Relaxed structures: P-3m1 Ge2Sb2Te5(0001) on P42/nmc ZrO2(101)

3 cells of Ge2Sb2Te5(0001) on 2 of ZrO2(101), with [01-10] along [010]; the film is strained by −0.7% and −2.1% in the plane and +1.5% along its normal. The learned potential PET-MAD placed the film on the substrate, for up to three pairs of terminations. DFT then relaxed up to 6 Å on each side of the interface, with the rest of the substrate held and the rest of the film rigid, and the same atoms of each slab alone.

The strained slab of P-3m1 Ge2Sb2Te5(0001) alone (12 Ge, 12 Sb and 30 Te atoms), relaxed in r2SCAN+rVV10:
54
Lattice="-7.1917 0 0 -3.5958 -6.3232 0 0 0 46.08" pbc="T T F"
Te -9.36 -4.267 7.046
Te -5.764 -2.157 7.043
Te -2.169 -0.049 7.048
Sb -6.947 -4.261 8.777
Sb -3.35 -2.156 8.776
Sb -6.946 -0.048 8.777
Te -4.542 -4.264 10.822
Te -8.138 -2.155 10.822
Te -4.541 -0.049 10.821
Ge -9.318 -4.267 12.503
Ge -5.722 -2.16 12.503
Ge -2.126 -0.052 12.503
Te -6.918 -4.264 14.244
Te -3.322 -2.157 14.244
Te -6.918 -0.049 14.244
Ge -4.522 -4.268 15.989
Ge -8.117 -2.16 15.989
Ge -4.522 -0.052 15.989
Te -9.31 -4.265 17.673
Te -5.714 -2.157 17.673
Te -2.118 -0.049 17.673
Sb -6.91 -4.268 19.729
Sb -3.314 -2.16 19.729
Sb -6.91 -0.052 19.729
Te -4.502 -4.265 21.458
Te -8.098 -2.157 21.458
Te -4.502 -0.049 21.458
Te -9.333 -4.266 24.626
Te -5.737 -2.158 24.626
Te -2.141 -0.051 24.626
Sb -6.927 -4.264 26.355
Sb -3.331 -2.157 26.355
Sb -6.927 -0.049 26.355
Te -4.529 -4.265 28.413
Te -8.124 -2.158 28.413
Te -4.528 -0.05 28.413
Ge -9.318 -4.267 30.097
Ge -5.722 -2.16 30.097
Ge -2.126 -0.052 30.097
Te -6.918 -4.264 31.838
Te -3.322 -2.157 31.838
Te -6.918 -0.049 31.838
Ge -4.522 -4.268 33.583
Ge -8.117 -2.16 33.583
Ge -4.522 -0.052 33.583
Te -9.297 -4.263 35.263
Te -5.701 -2.155 35.263
Te -2.105 -0.047 35.263
Sb -6.887 -4.265 37.306
Sb -3.291 -2.157 37.306
Sb -6.887 -0.049 37.306
Te -4.475 -4.263 39.037
Te -8.071 -2.155 39.037
Te -4.475 -0.047 39.037
